Relaxed structures from a DFT study of Co on W's site beside an adatom of H in free-standing monolayer 2H-WS2

They can include metastable forms and reference structures, such as a clean host or a free molecule. Learned potentials proposed many of the starting structures, and made any amorphous part.

A slab (CoHS72W35, charge -1, net moment 1 μB), relaxed in HSE06:
109
Lattice="18.9535 0 0 -9.4768 16.4142 0 0 0 19" pbc="T T F"
S 3.172 1.83 7.332
S 0.006 1.943 7.302
S 1.594 4.632 7.33
S -4.719 15.487 7.345
S 6.331 1.82 7.364
S 9.491 1.817 7.39
S 12.651 1.808 7.419
S 15.801 1.77 7.443
S 11.065 4.549 7.395
S 14.219 4.543 7.399
S -1.588 4.598 7.362
S 4.748 4.573 7.358
S 7.907 4.556 7.38
S -3.162 7.306 7.381
S 0.002 7.329 7.367
S 3.169 7.326 7.372
S 6.323 7.3 7.387
S 9.479 7.289 7.395
S 12.639 7.287 7.392
S -4.74 10.03 7.385
S -1.576 10.044 7.381
S 4.746 10.048 7.405
S 7.887 10.023 7.42
S 11.052 10.02 7.405
S 1.589 10.053 7.389
S 9.431 12.732 7.437
S -6.328 12.751 7.372
S -3.155 12.765 7.379
S 0.014 12.774 7.392
S 3.187 12.781 7.431
S -7.904 15.484 7.362
S -1.566 15.499 7.38
S 1.601 15.5 7.411
S 6.349 12.79 7.468
S 4.784 15.497 7.467
S 8.135 15.614 7.81
Co 0.424 0.345 8.735
W 4.74 2.739 8.903
W 7.9 2.73 8.934
W -1.591 2.789 8.922
W 1.585 2.809 8.866
W -3.155 5.486 8.941
W 0.01 5.502 8.914
W 3.167 5.494 8.915
W 6.319 5.467 8.932
W 9.481 5.463 8.946
W -4.735 8.21 8.945
W -1.578 8.221 8.935
W 1.583 8.222 8.934
W 4.74 8.21 8.947
W -6.308 10.942 8.949
W -3.159 10.944 8.939
W 0.001 10.95 8.946
W 11.028 13.596 8.943
W -4.743 13.682 8.925
W -1.578 13.679 8.94
W -6.304 16.391 8.88
W -3.161 16.409 8.923
W 11.06 2.73 8.959
W 14.223 2.733 8.976
W 12.643 5.466 8.951
W 7.897 8.19 8.959
W 11.062 8.192 8.953
W 3.16 10.942 8.967
W 6.308 10.93 8.989
W 9.475 10.91 8.982
W 1.58 13.678 8.969
W 4.747 13.673 9.021
W 0.001 16.411 8.95
W 3.16 16.408 8.99
W 7.917 13.591 9.089
W 6.288 16.406 9.082
S -8.029 15.561 10.324
S 0.018 1.814 10.359
S 3.14 1.822 10.43
S 6.302 1.823 10.475
S 9.467 1.822 10.505
S 12.631 1.832 10.532
S 15.824 1.87 10.542
S 7.892 4.55 10.494
S -1.557 4.593 10.487
S 1.587 4.581 10.468
S 4.731 4.551 10.474
S 11.059 4.557 10.509
S 14.226 4.573 10.513
S -3.151 7.306 10.5
S 0.004 7.308 10.487
S 3.157 7.297 10.492
S 6.311 7.276 10.503
S 9.482 7.278 10.51
S 12.646 7.289 10.507
S -4.731 10.033 10.504
S -1.581 10.037 10.499
S 1.571 10.029 10.508
S 4.724 10.008 10.527
S 7.892 9.991 10.535
S 11.08 10.004 10.516
S -6.31 12.774 10.504
S -3.167 12.773 10.49
S -0.012 12.767 10.51
S 3.14 12.752 10.541
S -4.762 15.509 10.476
S -1.594 15.504 10.495
S 1.559 15.5 10.527
S 6.291 12.702 10.596
S 9.528 12.694 10.572
S 4.686 15.492 10.594
S 7.855 15.439 10.737
H 7.027 14.973 11.698

A slab (CoHS72W35, charge -2), relaxed in HSE06:
109
Lattice="18.9535 0 0 -9.4768 16.4142 0 0 0 19" pbc="T T F"
S 3.163 1.826 7.324
S -0.024 1.897 7.322
S 1.58 4.613 7.326
S -7.847 15.445 7.321
S -4.691 15.475 7.325
S 6.328 1.817 7.354
S 9.483 1.818 7.383
S 12.63 1.81 7.415
S 15.753 1.792 7.43
S -1.599 4.586 7.354
S 4.738 4.57 7.354
S 7.898 4.559 7.374
S 11.055 4.554 7.39
S 14.208 4.555 7.398
S -3.162 7.302 7.377
S -0.001 7.317 7.368
S 3.163 7.319 7.37
S 6.316 7.302 7.382
S 9.472 7.295 7.389
S 12.634 7.293 7.387
S -4.733 10.023 7.376
S -1.57 10.036 7.375
S 1.592 10.048 7.385
S 7.883 10.031 7.414
S 11.05 10.025 7.397
S 4.745 10.051 7.402
S -6.305 12.735 7.352
S 9.429 12.746 7.428
S -3.14 12.754 7.367
S 0.021 12.768 7.385
S 3.191 12.784 7.428
S -1.556 15.493 7.369
S 1.601 15.497 7.403
S 6.35 12.804 7.461
S 4.788 15.511 7.462
S 8.166 15.657 7.828
Co 0.518 0.298 8.715
W 4.733 2.732 8.892
W 7.891 2.73 8.925
W 1.567 2.793 8.861
W 17.291 2.785 8.923
W -3.153 5.489 8.94
W 0.001 5.485 8.912
W 3.153 5.484 8.911
W 6.31 5.468 8.925
W 9.471 5.468 8.94
W 12.63 5.475 8.947
W -4.735 8.209 8.94
W -1.58 8.216 8.932
W 1.58 8.217 8.932
W 4.735 8.21 8.942
W 11.057 8.199 8.946
W -6.299 10.939 8.938
W -3.151 10.938 8.931
W 0.005 10.945 8.941
W 11.057 13.581 8.922
W -4.725 13.672 8.91
W -1.57 13.673 8.931
W -6.274 16.374 8.86
W -3.15 16.402 8.911
W 0.002 16.409 8.943
W 11.044 2.734 8.953
W 14.196 2.742 8.974
W 7.891 8.197 8.952
W 3.16 10.944 8.963
W 6.306 10.942 8.983
W 9.473 10.921 8.971
W 1.581 13.678 8.963
W 4.751 13.685 9.015
W 3.153 16.403 8.984
W 15.748 0.046 9.077
W 7.915 13.615 9.075
S -0.014 1.742 10.317
S -7.975 15.53 10.315
S 3.134 1.808 10.415
S 6.296 1.817 10.464
S 9.456 1.821 10.497
S 12.608 1.832 10.526
S 4.723 4.543 10.464
S -1.567 4.581 10.493
S 1.574 4.558 10.465
S 7.883 4.551 10.486
S 11.047 4.562 10.503
S 14.211 4.586 10.507
S -3.153 7.305 10.498
S 0.001 7.297 10.481
S 3.151 7.289 10.487
S 6.306 7.278 10.497
S 9.475 7.285 10.502
S 12.639 7.297 10.501
S -4.727 10.031 10.497
S -1.577 10.032 10.494
S 1.572 10.026 10.504
S 4.725 10.013 10.521
S 7.891 10.002 10.525
S 11.078 10.014 10.506
S -6.293 12.766 10.491
S -3.157 12.766 10.48
S -0.008 12.762 10.504
S 3.144 12.757 10.534
S -4.742 15.497 10.464
S -1.589 15.498 10.486
S 1.557 15.499 10.521
S 15.776 1.896 10.552
S 6.297 12.721 10.588
S 9.531 12.713 10.55
S 4.689 15.506 10.589
S 7.863 15.482 10.711
H 7.045 15.009 11.679

A slab (CoHS72W35, charge +2), relaxed in rev-vdW-DF2:
109
Lattice="19.0394 0 0 -9.5197 16.4886 0 0 0 19" pbc="T T F"
S 0.021 1.839 7.306
S 3.2 1.848 7.284
S 6.367 1.84 7.31
S 9.533 1.836 7.332
S -1.589 4.569 7.326
S 1.597 4.608 7.294
S 4.777 4.594 7.31
S 7.946 4.588 7.326
S 11.112 4.578 7.34
S 14.279 4.561 7.345
S -3.179 7.32 7.33
S -0.001 7.334 7.317
S 3.182 7.338 7.322
S 6.357 7.338 7.332
S 9.521 7.334 7.34
S 12.689 7.326 7.336
S -4.77 10.075 7.33
S -1.588 10.076 7.325
S 1.592 10.081 7.334
S 11.089 10.085 7.345
S -6.357 12.828 7.326
S -3.169 12.821 7.317
S 0.007 12.827 7.334
S -7.916 15.588 7.306
S -4.731 15.567 7.294
S -1.573 15.575 7.322
S 12.704 1.827 7.363
S 15.871 1.768 7.398
S 4.766 10.085 7.351
S 7.935 10.089 7.363
S 3.185 12.831 7.368
S 6.35 12.842 7.412
S 9.466 12.86 7.398
S 1.598 15.574 7.351
S 4.777 15.566 7.412
S 8.032 15.629 7.651
Co 0.255 0.148 8.732
W 3.201 0.001 8.855
W 6.352 0.009 8.888
W 9.518 0.006 8.912
W -1.57 2.748 8.912
W 14.288 2.744 8.946
W 1.602 2.772 8.855
W 4.773 2.756 8.878
W 7.939 2.753 8.901
W 11.106 2.75 8.923
W 0.009 5.497 8.888
W 3.184 5.496 8.888
W 6.354 5.499 8.901
W 9.524 5.499 8.913
W 12.696 5.496 8.918
W 15.864 5.486 8.909
W -1.588 8.241 8.899
W 1.587 8.241 8.9
W 4.764 8.239 8.912
W 7.935 8.243 8.923
W 11.108 8.247 8.918
W 14.276 8.243 8.908
W -3.177 10.993 8.899
W -0.003 10.991 8.906
W 3.169 10.986 8.928
W 9.52 11.002 8.946
W 12.683 10.996 8.909
W -4.755 13.748 8.888
W -1.59 13.742 8.9
W 1.579 13.74 8.928
W -7.925 13.755 8.912
W 12.68 0.004 8.95
W 6.344 10.979 8.95
W 4.746 13.732 8.981
W 7.891 13.704 9.052
W 6.294 16.471 9.052
S 0.022 1.736 10.354
S 3.176 1.834 10.437
S -8.005 15.64 10.354
S 6.345 1.837 10.468
S 9.511 1.837 10.491
S 12.681 1.847 10.517
S 15.882 1.857 10.543
S -1.565 4.584 10.475
S 1.593 4.573 10.46
S 4.764 4.577 10.468
S 7.934 4.581 10.482
S 11.106 4.586 10.495
S 14.283 4.593 10.502
S -3.17 7.326 10.481
S 0 7.323 10.473
S 3.17 7.317 10.476
S 6.346 7.318 10.491
S 9.525 7.325 10.495
S 12.697 7.33 10.492
S 4.743 10.05 10.507
S -4.76 10.08 10.481
S -1.593 10.073 10.477
S 1.573 10.063 10.488
S 7.94 10.058 10.517
S 11.119 10.073 10.502
S -6.332 12.841 10.475
S -3.178 12.827 10.473
S -0.019 12.82 10.488
S 3.137 12.804 10.523
S 9.549 12.826 10.543
S -4.762 15.581 10.46
S -1.598 15.576 10.476
S 1.555 15.572 10.507
S 6.292 12.758 10.57
S 4.675 15.559 10.57
S 7.811 15.502 10.779
H 6.947 15.003 11.716

A slab (CoHS72W35, charge +1, net moment 1 μB), relaxed in rev-vdW-DF2:
109
Lattice="19.0394 0 0 -9.5197 16.4886 0 0 0 19" pbc="T T F"
S 3.192 1.844 7.303
S 6.361 1.833 7.33
S 0.026 1.917 7.282
S -1.589 4.59 7.34
S 1.603 4.641 7.3
S 4.776 4.594 7.324
S 7.947 4.579 7.344
S -3.179 7.328 7.347
S 6.355 7.333 7.35
S -0.002 7.352 7.331
S 3.183 7.351 7.336
S -1.592 10.085 7.345
S -6.368 12.827 7.345
S -3.18 12.826 7.344
S -4.755 15.568 7.321
S -1.582 15.575 7.345
S 9.535 1.829 7.352
S 12.714 1.819 7.381
S 15.886 1.762 7.408
S 11.117 4.57 7.358
S 14.286 4.556 7.361
S 9.523 7.324 7.358
S 12.693 7.319 7.356
S -4.772 10.077 7.351
S 1.591 10.092 7.352
S 4.766 10.086 7.368
S 7.929 10.073 7.381
S 11.093 10.071 7.368
S 0.005 12.832 7.355
S 3.189 12.833 7.389
S 6.359 12.835 7.428
S 9.471 12.82 7.415
S -7.965 15.593 7.352
S 1.602 15.572 7.372
S 4.795 15.562 7.433
S 8.09 15.629 7.703
Co 0.268 0.292 8.748
W 6.338 0.005 8.909
W 9.517 0.002 8.931
W 7.939 2.746 8.918
W 11.113 2.743 8.94
W -1.556 2.76 8.915
W 1.598 2.81 8.86
W 4.767 2.757 8.893
W -3.173 5.495 8.924
W 0.012 5.518 8.899
W 3.186 5.51 8.9
W 6.353 5.494 8.916
W 9.527 5.489 8.929
W 12.702 5.487 8.934
W -1.589 8.25 8.917
W 4.763 8.242 8.928
W 7.935 8.231 8.941
W 11.111 8.233 8.936
W 14.278 8.243 8.927
W 1.587 8.251 8.916
W -3.182 10.996 8.921
W -0.005 10.997 8.926
W 3.17 10.988 8.946
W 12.685 10.995 8.932
W -4.772 13.75 8.913
W -1.594 13.744 8.922
W 1.581 13.74 8.947
W 11.087 13.707 8.938
W -6.346 16.486 8.879
W 14.3 2.738 8.958
W 6.34 10.972 8.969
W 9.516 10.972 8.967
W 4.756 13.727 9
W 3.17 16.487 8.968
W 7.911 13.665 9.075
W 6.328 16.461 9.059
S 0.044 1.803 10.38
S 3.163 1.841 10.447
S -8.063 15.642 10.358
S 6.337 1.836 10.483
S 9.513 1.832 10.507
S 12.694 1.841 10.531
S 15.904 1.851 10.546
S -1.561 4.594 10.484
S 1.597 4.6 10.473
S 4.76 4.577 10.481
S 7.933 4.574 10.497
S 11.111 4.577 10.51
S 14.292 4.585 10.516
S -3.168 7.33 10.499
S 0.001 7.335 10.489
S 3.171 7.325 10.492
S 6.343 7.311 10.505
S 9.526 7.313 10.512
S 12.701 7.32 10.509
S 4.742 10.047 10.525
S 7.932 10.04 10.537
S -4.761 10.079 10.502
S -1.595 10.079 10.497
S 1.573 10.069 10.506
S 11.122 10.055 10.521
S -6.342 12.838 10.506
S -3.186 12.832 10.492
S -0.019 12.824 10.508
S 3.142 12.806 10.541
S -4.787 15.586 10.481
S -1.605 15.577 10.495
S 1.562 15.571 10.524
S 6.297 12.747 10.595
S 9.554 12.779 10.572
S 4.7 15.56 10.581
S 7.851 15.487 10.773
H 6.984 15.01 11.718

A slab (CoHS72W35), relaxed in r2SCAN+rVV10:
109
Lattice="19.0199 0 0 -9.5099 16.4717 0 0 0 19" pbc="T T F"
S 3.187 1.84 7.306
S 6.356 1.832 7.334
S 0.007 1.88 7.308
S -1.594 4.586 7.342
S 1.592 4.618 7.312
S 4.765 4.588 7.333
S -0.001 7.335 7.344
S 3.177 7.338 7.347
S -6.336 12.798 7.343
S -3.158 12.803 7.345
S -7.878 15.537 7.309
S -4.714 15.541 7.312
S -1.566 15.553 7.348
S 9.521 1.829 7.359
S 12.685 1.82 7.389
S 15.841 1.784 7.416
S 7.933 4.58 7.352
S 11.098 4.572 7.366
S 14.262 4.561 7.373
S -3.175 7.32 7.356
S 6.345 7.33 7.36
S 9.509 7.325 7.366
S 12.677 7.319 7.363
S -4.758 10.062 7.356
S -1.582 10.068 7.352
S 1.593 10.077 7.361
S 4.761 10.08 7.379
S 7.918 10.075 7.389
S 11.081 10.07 7.373
S 0.014 12.812 7.361
S 3.189 12.822 7.399
S 6.355 12.839 7.44
S 9.465 12.826 7.417
S 1.6 15.554 7.378
S 4.786 15.555 7.439
S 8.117 15.667 7.762
Co 0.434 0.251 8.723
W 6.349 -0.001 8.897
W 9.51 0 8.924
W 4.761 2.748 8.883
W 7.926 2.745 8.91
W 11.092 2.745 8.935
W 1.584 2.788 8.854
W 17.41 2.773 8.913
W -3.169 5.493 8.921
W 0.007 5.499 8.898
W 3.174 5.498 8.897
W 6.341 5.491 8.91
W 9.511 5.49 8.924
W 12.68 5.492 8.929
W -4.755 8.235 8.922
W -1.586 8.238 8.914
W 1.586 8.239 8.913
W 4.755 8.235 8.925
W 7.924 8.232 8.935
W 11.096 8.234 8.929
W -6.337 10.981 8.922
W -3.168 10.979 8.914
W 0 10.981 8.921
W 3.167 10.978 8.943
W -4.744 13.727 8.898
W -1.581 13.725 8.914
W 1.581 13.725 8.943
W 11.106 13.69 8.914
W -6.304 16.449 8.855
W 14.259 2.745 8.956
W 6.333 10.972 8.965
W 9.507 10.975 8.957
W 4.749 13.723 8.996
W 3.158 16.47 8.965
W 15.799 0.004 9.063
W 7.903 13.679 9.064
S 0.01 1.757 10.337
S -7.983 15.602 10.337
S 3.16 1.824 10.418
S 6.33 1.83 10.459
S 9.497 1.832 10.486
S 12.662 1.841 10.516
S 15.855 1.878 10.537
S -1.566 4.59 10.477
S 1.588 4.573 10.455
S 4.75 4.566 10.459
S 7.919 4.572 10.477
S 11.091 4.58 10.491
S 14.265 4.592 10.497
S -3.166 7.324 10.482
S 0.001 7.319 10.471
S 3.165 7.312 10.475
S 6.335 7.308 10.486
S 9.512 7.314 10.492
S 12.683 7.322 10.49
S 4.739 10.042 10.507
S 7.926 10.044 10.516
S -4.75 10.068 10.482
S -1.588 10.064 10.479
S 1.574 10.056 10.489
S 11.109 10.057 10.498
S -6.318 12.82 10.478
S -3.17 12.813 10.471
S -0.013 12.806 10.489
S 3.141 12.794 10.523
S 9.554 12.79 10.538
S -4.755 15.56 10.456
S -1.594 15.556 10.475
S 1.557 15.554 10.507
S 6.298 12.752 10.575
S 4.683 15.549 10.575
S 7.845 15.51 10.743
H 7.011 15.03 11.694

A slab (CoHS72W35, net moment 2 μB), relaxed in rev-vdW-DF2:
109
Lattice="19.0394 0 0 -9.5197 16.4886 0 0 0 19" pbc="T T F"
S 3.187 1.84 7.304
S 6.362 1.833 7.33
S 0.004 1.871 7.313
S -1.595 4.587 7.339
S 1.592 4.621 7.309
S 4.768 4.593 7.33
S 7.941 4.585 7.349
S -0.001 7.342 7.342
S 3.18 7.345 7.345
S -1.583 10.078 7.35
S -6.345 12.814 7.339
S -3.162 12.817 7.342
S -7.897 15.557 7.313
S -4.722 15.557 7.309
S -1.569 15.57 7.345
S 9.531 1.831 7.356
S 12.698 1.824 7.386
S 15.851 1.787 7.41
S 11.11 4.578 7.364
S 14.277 4.569 7.37
S -3.177 7.327 7.354
S 6.351 7.338 7.356
S 9.519 7.333 7.363
S 12.691 7.327 7.361
S -4.763 10.073 7.353
S 1.595 10.088 7.358
S 4.767 10.091 7.374
S 7.928 10.085 7.385
S 11.095 10.08 7.37
S 0.014 12.826 7.358
S 3.193 12.836 7.394
S 9.473 12.834 7.41
S 6.363 12.853 7.429
S 1.603 15.572 7.374
S 4.793 15.573 7.429
S 8.106 15.673 7.713
Co 0.387 0.224 8.736
W 6.353 -0.001 8.907
W 9.52 0.001 8.934
W 7.934 2.748 8.92
W 11.103 2.749 8.944
W 1.585 2.789 8.865
W 4.764 2.751 8.892
W 17.425 2.77 8.924
W -3.17 5.498 8.932
W 0.006 5.503 8.908
W 3.176 5.502 8.907
W 6.347 5.497 8.92
W 9.52 5.496 8.933
W 12.693 5.498 8.939
W -4.759 8.245 8.932
W -1.587 8.246 8.924
W 1.587 8.248 8.923
W 4.76 8.244 8.933
W 7.932 8.241 8.944
W 11.108 8.243 8.939
W -6.343 10.994 8.932
W -3.172 10.991 8.924
W 0.001 10.993 8.931
W -4.751 13.742 8.908
W -1.583 13.739 8.923
W 11.111 13.706 8.924
W -6.312 16.467 8.865
W 14.274 2.751 8.965
W 3.172 10.99 8.951
W 6.34 10.987 8.971
W 9.519 10.986 8.965
W 1.584 13.74 8.951
W 4.759 13.74 9.001
W 3.165 16.486 8.972
W 15.817 0.01 9.064
W 7.918 13.692 9.064
S 0.011 1.746 10.36
S 3.162 1.825 10.439
S -8.002 15.625 10.36
S 6.335 1.832 10.481
S 9.506 1.834 10.508
S 12.676 1.843 10.536
S -1.567 4.591 10.5
S 1.588 4.575 10.478
S 4.755 4.571 10.481
S 7.927 4.577 10.499
S 11.102 4.585 10.514
S 14.28 4.598 10.52
S -3.168 7.331 10.505
S 0.002 7.326 10.493
S 3.169 7.32 10.496
S 6.341 7.316 10.508
S 9.521 7.322 10.514
S 12.697 7.331 10.512
S -4.755 10.079 10.505
S -1.588 10.075 10.502
S 1.577 10.068 10.511
S 4.746 10.055 10.527
S 7.934 10.056 10.536
S 11.122 10.068 10.52
S -6.328 12.836 10.5
S -3.174 12.827 10.493
S -0.012 12.821 10.511
S 3.149 12.81 10.541
S -4.763 15.576 10.479
S -1.596 15.573 10.496
S 1.562 15.571 10.528
S 15.868 1.878 10.559
S 6.31 12.771 10.591
S 9.56 12.803 10.559
S 4.695 15.567 10.592
S 7.868 15.535 10.745
H 7.015 15.042 11.696

A slab (CoHS72W35, charge -1, net moment 1 μB), relaxed in rev-vdW-DF2:
109
Lattice="19.0394 0 0 -9.5197 16.4886 0 0 0 19" pbc="T T F"
S 3.18 1.837 7.32
S 6.357 1.827 7.349
S 0.003 1.939 7.293
S 4.767 4.592 7.344
S 1.597 4.651 7.314
S -4.739 15.555 7.33
S 9.532 1.825 7.375
S 12.705 1.817 7.403
S 15.864 1.783 7.422
S -1.596 4.607 7.35
S 7.94 4.577 7.366
S 11.113 4.57 7.381
S 14.282 4.564 7.386
S -3.177 7.334 7.37
S 6.349 7.333 7.373
S 9.521 7.323 7.381
S 12.695 7.321 7.379
S -0.002 7.359 7.354
S 3.181 7.358 7.358
S -4.764 10.074 7.372
S -1.585 10.087 7.368
S 1.595 10.097 7.375
S 4.767 10.094 7.39
S 7.922 10.07 7.403
S 11.099 10.067 7.391
S -6.354 12.81 7.354
S -3.17 12.82 7.365
S 0.013 12.831 7.377
S 3.199 12.838 7.414
S 6.375 12.849 7.447
S 9.474 12.794 7.421
S -7.937 15.551 7.354
S -1.574 15.568 7.365
S 1.608 15.569 7.394
S 4.809 15.569 7.448
S 8.179 15.688 7.784
Co 0.438 0.351 8.75
W 7.932 2.741 8.937
W -1.611 2.789 8.93
W 1.581 2.824 8.869
W 4.758 2.75 8.905
W -3.168 5.505 8.947
W 0.008 5.522 8.918
W 3.178 5.516 8.918
W 6.345 5.492 8.934
W 9.521 5.488 8.95
W -4.758 8.245 8.95
W 4.76 8.248 8.949
W -1.587 8.255 8.94
W 1.588 8.258 8.938
W -3.174 10.992 8.943
W 0 10.998 8.949
W -4.765 13.742 8.929
W -1.586 13.74 8.943
W 11.085 13.653 8.948
W -6.333 16.457 8.884
W -3.177 16.483 8.926
W 11.107 2.742 8.961
W 14.283 2.744 8.979
W 12.698 5.491 8.956
W 7.93 8.229 8.961
W 11.11 8.231 8.957
W -6.339 10.994 8.952
W 3.173 10.993 8.968
W 6.336 10.983 8.989
W 9.514 10.963 8.984
W 1.587 13.739 8.97
W 4.769 13.736 9.019
W 0.001 16.485 8.952
W 3.175 16.481 8.989
W 15.844 0.002 9.075
W 7.946 13.664 9.082
S -8.063 15.624 10.344
S 0.023 1.807 10.383
S 3.149 1.829 10.447
S 6.327 1.83 10.495
S 9.508 1.829 10.524
S -1.564 4.604 10.511
S 1.591 4.599 10.49
S 4.75 4.57 10.493
S 7.925 4.57 10.514
S 11.106 4.577 10.529
S 14.287 4.592 10.534
S -3.166 7.335 10.522
S 0.002 7.338 10.508
S 3.169 7.328 10.511
S 6.337 7.31 10.523
S 9.522 7.312 10.53
S 12.701 7.323 10.529
S -4.755 10.078 10.525
S -1.589 10.081 10.52
S 1.577 10.074 10.528
S 4.745 10.056 10.546
S 11.126 10.053 10.537
S -6.335 12.831 10.529
S -3.181 12.829 10.51
S -0.012 12.824 10.53
S -4.783 15.577 10.498
S -1.602 15.573 10.515
S 1.568 15.57 10.545
S 12.685 1.838 10.551
S 15.886 1.875 10.566
S 7.926 10.04 10.554
S 3.155 12.812 10.559
S 6.32 12.766 10.611
S 9.562 12.758 10.589
S 4.716 15.567 10.605
S 7.905 15.526 10.744
H 7.056 15.048 11.707

A slab (CoHS72W35, charge -2), relaxed in rev-vdW-DF2:
109
Lattice="19.0394 0 0 -9.5197 16.4886 0 0 0 19" pbc="T T F"
S 3.175 1.833 7.305
S 6.355 1.825 7.336
S -0.024 1.905 7.306
S -1.603 4.609 7.33
S 1.586 4.637 7.305
S 4.759 4.591 7.336
S -0.001 7.352 7.35
S -6.33 12.796 7.331
S -7.882 15.515 7.307
S -4.71 15.544 7.305
S 9.527 1.826 7.365
S 12.689 1.819 7.396
S 15.829 1.799 7.41
S 7.934 4.581 7.357
S 11.106 4.576 7.373
S 14.274 4.575 7.38
S -3.176 7.335 7.36
S 6.345 7.337 7.365
S 9.516 7.331 7.373
S 12.692 7.328 7.37
S 3.178 7.354 7.351
S -4.755 10.071 7.36
S -1.577 10.082 7.358
S 1.599 10.095 7.367
S 4.768 10.099 7.384
S 7.92 10.079 7.396
S 11.099 10.074 7.381
S -3.153 12.812 7.35
S 0.022 12.826 7.367
S 3.206 12.843 7.409
S 9.472 12.808 7.411
S 6.379 12.866 7.44
S -1.562 15.563 7.351
S 1.611 15.568 7.384
S 4.812 15.579 7.44
S 8.214 15.735 7.815
Co 0.546 0.315 8.723
W 4.752 2.744 8.891
W 7.927 2.742 8.925
W 1.565 2.811 8.856
W 17.369 2.805 8.922
W -3.163 5.512 8.938
W 0.001 5.511 8.91
W 3.167 5.511 8.91
W 6.338 5.494 8.925
W 9.515 5.494 8.94
W 12.689 5.5 8.946
W -4.755 8.247 8.94
W 4.757 8.25 8.942
W 11.108 8.239 8.947
W -1.586 8.254 8.931
W 1.588 8.256 8.93
W -6.328 10.994 8.939
W -3.165 10.988 8.932
W 0.006 10.996 8.94
W 11.114 13.64 8.923
W -4.746 13.734 8.91
W -1.576 13.736 8.931
W -6.303 16.439 8.857
W -3.164 16.476 8.91
W 0.003 16.483 8.941
W 11.096 2.746 8.952
W 14.262 2.753 8.972
W 7.926 8.236 8.952
W 3.174 10.995 8.961
W 6.336 10.997 8.982
W 9.515 10.975 8.973
W 1.589 13.74 8.961
W 4.773 13.748 9.014
W 3.172 16.478 8.981
W 15.822 0.041 9.072
W 7.946 13.682 9.073
S -0.017 1.745 10.324
S -8.017 15.602 10.324
S 3.145 1.816 10.428
S 6.324 1.825 10.48
S 9.5 1.829 10.513
S 12.668 1.84 10.542
S -1.57 4.605 10.513
S 1.58 4.579 10.481
S 4.742 4.564 10.48
S 7.919 4.572 10.502
S 11.098 4.583 10.519
S 14.278 4.606 10.523
S -3.166 7.338 10.514
S 0.002 7.331 10.497
S 3.166 7.323 10.503
S 6.334 7.312 10.513
S 9.518 7.32 10.519
S 12.698 7.331 10.518
S -4.748 10.078 10.514
S -1.583 10.078 10.511
S 1.58 10.072 10.521
S 4.748 10.061 10.537
S 7.927 10.05 10.543
S 11.128 10.062 10.524
S -6.317 12.827 10.514
S -3.169 12.825 10.497
S -0.006 12.821 10.521
S 3.16 12.817 10.549
S -4.764 15.568 10.481
S -1.594 15.569 10.503
S 1.567 15.57 10.537
S 15.849 1.9 10.567
S 6.326 12.782 10.605
S 9.569 12.776 10.568
S 4.713 15.577 10.605
S 7.914 15.562 10.72
H 7.079 15.08 11.695
